Relaxed crystal structures

LaMg2AsS5 (P63/mmc), relaxed in r2SCAN+rVV10:
{"group": "P6_3/mmc", "cell": {"a": 4.273, "c": 27.769}, "sites": [["La", "2a", 0, 0, 0], ["Mg", "4f", "1/3", "2/3", 0.1407], ["As", "2b", 0, 0, 0.25], ["S", "2c", "1/3", "2/3", 0.25], ["S", "4e", 0, 0, 0.1584], ["S", "4f", "1/3", "2/3", 0.053]]}

LaMg2AsS5 (P-1), relaxed in r2SCAN+rVV10:
{"group": "P-1", "cell": {"a": 7.308, "b": 6.369, "c": 32.815, "alpha": 87.83, "beta": 91.73, "gamma": 90.29}, "sites": [["La", "2i", 0.7495, 0.2527, 0.028], ["La", "2i", 0.4434, 0.7025, 0.1281], ["La", "2i", 0.9563, 0.2535, 0.1842], ["La", "2i", 0.6042, 0.6107, 0.2993], ["As", "2i", 0.2245, 0.2618, 0.065], ["As", "2i", 0.0014, 0.7247, 0.0894], ["As", "2i", 0.4604, 0.1547, 0.2127], ["As", "2i", 0.1804, 0.6947, 0.2535], ["Mg", "2i", 0.8692, 0.1235, 0.3236], ["Mg", "2i", 0.315, 0.0983, 0.3253], ["Mg", "2i", 0.8634, 0.4424, 0.4093], ["Mg", "2i", 0.3625, 0.4392, 0.4097], ["Mg", "2i", 0.6119, 0.9262, 0.4068], ["Mg", "2i", 0.1105, 0.9275, 0.408], ["Mg", "2i", 0.8744, 0.7554, 0.5009], ["Mg", "2i", 0.3758, 0.7547, 0.5006], ["S", "2i", 0.2893, 0.266, 0.1326], ["S", "2i", 0.3926, 0.9847, 0.0497], ["S", "2i", 0.4241, 0.5144, 0.0459], ["S", "2i", 0.9187, 0.7237, 0.0232], ["S", "2i", 0.8725, 1.0238, 0.1034], ["S", "2i", 0.7946, 0.485, 0.1118], ["S", "2i", 0.566, 0.1174, 0.279], ["S", "2i", 0.665, 0.9427, 0.1881], ["S", "2i", 0.5867, 0.4734, 0.2051], ["S", "2i", 0.129, 0.7182, 0.1856], ["S", "2i", 0.0777, 1.0169, 0.2668], ["S", "2i", -0.0502, 0.473, 0.2666], ["S", "2i", 0.8488, 0.7793, 0.3602], ["S", "2i", 0.3584, 0.7651, 0.3607], ["S", "2i", 0.6109, 0.2885, 0.3642], ["S", "2i", 0.1086, 0.2728, 0.3671], ["S", "2i", 0.867, 0.0904, 0.4541], ["S", "2i", 0.3712, 0.0898, 0.4535], ["S", "2i", 0.6192, 0.5937, 0.455], ["S", "2i", 0.1179, 0.5949, 0.4545]]}

LaMg2AsS5 (P-1), relaxed in r2SCAN+rVV10:
{"group": "P-1", "cell": {"a": 7.471, "b": 6.393, "c": 31.246, "alpha": 87.52, "beta": 92.3, "gamma": 89.21}, "sites": [["La", "2i", 0.2591, 0.2578, 0.2562], ["La", "2i", 0.7277, 0.8047, 0.2905], ["La", "2i", 0.9033, 0.2594, 0.4081], ["La", "2i", 0.4148, 0.7512, 0.4405], ["As", "2i", 0.8483, 0.3449, 0.2334], ["As", "2i", 0.2112, 0.7709, 0.3408], ["As", "2i", 0.43, 0.282, 0.3578], ["As", "2i", 0.8914, 0.7716, 0.492], ["Mg", "2i", 0.8796, 0.0714, 0.0475], ["Mg", "2i", 0.3851, 0.0747, 0.0481], ["Mg", "2i", 0.6341, 0.5725, 0.0478], ["Mg", "2i", 0.1332, 0.5731, 0.0477], ["Mg", "2i", 0.3843, 0.7309, 0.1447], ["Mg", "2i", 0.9083, 0.7072, 0.1418], ["Mg", "2i", 0.6406, 0.2153, 0.143], ["Mg", "2i", 0.1612, 0.2246, 0.143], ["S", "2i", 0.8749, 0.748, 0.0001], ["S", "2i", 0.3751, 0.7533, 0.0003], ["S", "2i", 0.8875, 0.3866, 0.096], ["S", "2i", 0.3944, 0.4027, 0.0941], ["S", "2i", 0.6431, 0.8908, 0.0969], ["S", "2i", 0.135, 0.9, 0.0951], ["S", "2i", 0.4135, 0.0503, 0.1876], ["S", "2i", 0.9116, 0.0475, 0.2002], ["S", "2i", 0.6781, 0.5697, 0.1927], ["S", "2i", 0.159, 0.5421, 0.1873], ["S", "2i", 0.6398, 0.2549, 0.2794], ["S", "2i", 0.3456, 0.7842, 0.2783], ["S", "2i", 0.032, 0.0498, 0.3254], ["S", "2i", 0.0201, 0.5198, 0.3255], ["S", "2i", 0.6086, 0.001, 0.3714], ["S", "2i", 0.6175, 0.543, 0.3705], ["S", "2i", 0.2964, 0.282, 0.4206], ["S", "2i", 0.0218, 0.7892, 0.4285], ["S", "2i", 0.6918, 0.0297, 0.478], ["S", "2i", 0.7233, 0.4918, 0.4805]]}

LaMg2AsS5 (Cc), relaxed in r2SCAN+rVV10:
{"group": "Cc", "cell": {"a": 3.889, "b": 12.31, "c": 15.528, "beta": 89.91}, "sites": [["La", "4a", 0, 0.521, 0.253], ["Mg", "4a", 0.0412, -0.0208, -0.0101], ["Mg", "4a", 0.0171, 0.2774, 0.4025], ["As", "4a", 0.0955, 0.2592, 0.1092], ["S", "4a", 0.0101, 0.1941, 0.2471], ["S", "4a", -0.0318, 0.373, 0.5593], ["S", "4a", 0.0261, 0.3619, 0.9319], ["S", "4a", -0.023, 0.0967, 0.6376], ["S", "4a", 0.0041, 0.0914, 0.8603]]}

LaMg2AsS5 (P-1), relaxed in r2SCAN+rVV10:
{"group": "P-1", "cell": {"a": 3.91, "b": 6.452, "c": 15.498, "alpha": 90.17, "beta": 89.12, "gamma": 73.04}, "sites": [["La", "2i", 0.485, 0.0267, 0.258], ["Mg", "1a", 0, 0, 0], ["Mg", "1b", 0, 0, 0.5], ["Mg", "2i", 0.7337, 0.5443, 0.4086], ["As", "2i", 0.8724, 0.4961, 0.1154], ["S", "2i", 0.819, 0.3785, 0.2519], ["S", "2i", 0.3659, 0.2085, 0.078], ["S", "2i", 0.0967, 0.7815, 0.1378], ["S", "2i", 0.3712, 0.2725, 0.4417], ["S", "2i", 0.0932, 0.8076, 0.3609]]}

LaMg2AsS5 (P-1), relaxed in r2SCAN+rVV10:
{"group": "P-1", "cell": {"a": 3.906, "b": 6.456, "c": 30.959, "alpha": 90.19, "beta": 89.15, "gamma": 73.03}, "sites": [["La", "2i", 0.2499, 0.5198, 0.0698], ["La", "2i", 0.2198, 0.5684, 0.3291], ["Mg", "1a", 0, 0, 0], ["Mg", "1b", 0, 0, 0.5], ["Mg", "2i", 0.7339, 0.5426, 0.1997], ["Mg", "2i", 0.4688, 0.0859, 0.4038], ["Mg", "2i", 0.7268, 0.5525, 0.4501], ["As", "2i", 0.8595, 0.0464, 0.1435], ["As", "2i", 0.6068, 0.0388, 0.2577], ["S", "2i", 0.6462, 0.7269, 0.0149], ["S", "2i", 0.9203, 0.1651, 0.0756], ["S", "2i", 0.6364, 0.7623, 0.1306], ["S", "2i", 0.3661, 0.3363, 0.1607], ["S", "2i", 0.0998, 0.7505, 0.239], ["S", "2i", 0.8313, 0.3238, 0.2688], ["S", "2i", 0.5528, 0.921, 0.3261], ["S", "2i", 0.8267, 0.3525, 0.3805], ["S", "2i", 0.1028, 0.817, 0.4223], ["S", "2i", 0.3649, 0.2704, 0.4769]]}

LaMg2AsS5 (P-1), relaxed in r2SCAN+rVV10:
{"group": "P-1", "cell": {"a": 7.709, "b": 6.507, "c": 15.547, "alpha": 89.4, "beta": 89.91, "gamma": 73.34}, "sites": [["La", "2i", 0.4947, 0.0248, 0.2561], ["La", "2i", 0.9886, 0.0479, 0.2587], ["Mg", "2i", 0.2413, 0.0141, -0.0023], ["Mg", "2i", 0.2514, -0.0004, 0.5007], ["Mg", "2i", 0.6125, 0.5497, 0.4103], ["Mg", "2i", 0.1131, 0.5477, 0.4074], ["As", "2i", 0.6369, 0.4538, 0.1081], ["As", "2i", 0.1138, 0.5601, 0.1229], ["S", "2i", 0.9222, 0.2333, 0.0747], ["S", "2i", 0.4724, 0.2047, 0.0759], ["S", "2i", 0.824, 0.7801, 0.1406], ["S", "2i", 0.2789, 0.813, 0.1392], ["S", "2i", 0.6491, 0.3823, 0.2513], ["S", "2i", 0.163, 0.3911, 0.2528], ["S", "2i", 0.9299, 0.2758, 0.4421], ["S", "2i", 0.4326, 0.2744, 0.4412], ["S", "2i", 0.7973, 0.8108, 0.3612], ["S", "2i", 0.2958, 0.8148, 0.3617]]}

LaMg2AsS5 (C2), relaxed in r2SCAN+rVV10:
{"group": "C2", "cell": {"a": 12.352, "b": 3.906, "c": 61.712, "beta": 90.36}, "sites": [["La", "4c", 0.2591, 0.4964, 0.035], ["La", "4c", 0.2851, 0.4964, 0.165], ["La", "4c", 0.8034, 0.4963, 0.235], ["La", "4c", 0.8311, 0.5, 0.3647], ["Mg", "2a", 0, 0.0174, 0], ["Mg", "2b", 0, 0.0158, 0.5], ["Mg", "4c", 0.2721, 0.9906, 0.1], ["Mg", "4c", 0.5442, 0.0173, 0.2], ["Mg", "4c", 0.8165, 0.9912, 0.2999], ["Mg", "4c", 0.0895, 0.0177, 0.402], ["Mg", "4c", 0.8211, 0.0142, 0.4255], ["Mg", "4c", 0.5455, 0.016, 0.4499], ["Mg", "4c", 0.2724, 0.0154, 0.4754], ["As", "4c", 0.023, 0.1137, 0.0721], ["As", "4c", 0.5213, 0.1137, 0.1279], ["As", "4c", 0.5673, 0.113, 0.2722], ["As", "4c", 0.0657, 0.1123, 0.3286], ["S", "4c", 0.3635, 0.0083, 0.0075], ["S", "4c", 0.0818, -0.0012, 0.038], ["S", "4c", 0.3813, 0.9748, 0.0654], ["S", "4c", 0.1684, 0.4627, 0.0804], ["S", "4c", 0.3759, 0.4627, 0.1196], ["S", "4c", 0.1629, 0.9748, 0.1346], ["S", "4c", 0.4624, -0.0012, 0.162], ["S", "4c", 0.1807, 0.0082, 0.1925], ["S", "4c", 0.9078, 0.0082, 0.2075], ["S", "4c", 0.6261, -0.0012, 0.238], ["S", "4c", 0.9257, 0.9744, 0.2654], ["S", "4c", 0.7125, 0.4631, 0.2804], ["S", "4c", 0.9214, 0.4626, 0.3196], ["S", "4c", 0.7078, 0.9756, 0.3344], ["S", "4c", 0.0073, 0.0059, 0.363], ["S", "4c", 0.723, 0.0071, 0.3904], ["S", "4c", 0.9547, 0.519, 0.4115], ["S", "4c", 0.6817, 0.5138, 0.4386], ["S", "4c", 0.4099, 0.5163, 0.4625], ["S", "4c", 0.1358, 0.5153, 0.4878]]}

LaMg2AsS5 (P-1), relaxed in r2SCAN+rVV10:
{"group": "P-1", "cell": {"a": 7.288, "b": 3.936, "c": 13.683, "alpha": 88.68, "beta": 94.36, "gamma": 89.39}, "sites": [["La", "2i", 0.1472, 0.7616, 0.3826], ["Mg", "2i", 0.8924, 0.3034, 0.0999], ["Mg", "2i", 0.6773, 0.7673, 0.2976], ["As", "2i", 0.3876, 0.3777, 0.12], ["S", "2i", 0.6285, 0.7421, 0.1085], ["S", "2i", 0.1363, 0.7531, 0.0867], ["S", "2i", 0.9084, 0.2561, 0.2778], ["S", "2i", 0.4164, 0.3036, 0.2901], ["S", "2i", 0.7775, 0.7544, 0.4743]]}

LaMgAsS4 (C2), relaxed in r2SCAN+rVV10:
{"group": "C2", "cell": {"a": 12.383, "b": 3.984, "c": 13.538, "beta": 115.07}, "sites": [["La", "4c", 0.3379, 0.496, 0.1741], ["Mg", "2a", 0, 0.0218, 0], ["Mg", "2b", 0, 0.4908, 0.5], ["As", "4c", 0.1881, 0.119, 0.3611], ["S", "4c", 0.3809, 0.0093, 0.038], ["S", "4c", 0.1697, -0.0014, 0.19], ["S", "4c", 0.5309, 0.97, 0.327], ["S", "4c", 0.3521, 0.4589, 0.402]]}

LaMg2AsS5 (P21), relaxed in r2SCAN+rVV10:
{"group": "P2_1", "cell": {"a": 6.51, "b": 7.35, "c": 16.461, "beta": 101.41}, "sites": [["La", "2a", 0.0103, 0, 0.4147], ["La", "2a", 0.4048, 0.5094, 0.4167], ["Mg", "2a", 0.2313, 0.2601, 0.803], ["Mg", "2a", 0.2557, 0.519, 0.1859], ["Mg", "2a", 0.2576, 0.0008, 0.1934], ["Mg", "2a", 0.499, 0.5114, 0.9998], ["As", "2a", 0.0289, 0.261, 0.9896], ["As", "2a", 0.2348, 0.7625, 0.784], ["S", "2a", 0.1198, 0.4916, 0.9066], ["S", "2a", 0.1211, 0.2582, 0.2811], ["S", "2a", 0.1213, 0.0289, 0.9072], ["S", "2a", 0.1493, 0.7567, 0.285], ["S", "2a", 0.2619, 0.7558, 0.5255], ["S", "2a", 0.2617, 0.2544, 0.5237], ["S", "2a", 0.358, 0.2607, 0.0872], ["S", "2a", 0.3627, 0.523, 0.722], ["S", "2a", 0.3698, 0.0017, 0.7249], ["S", "2a", 0.3909, 0.7632, 0.096]]}
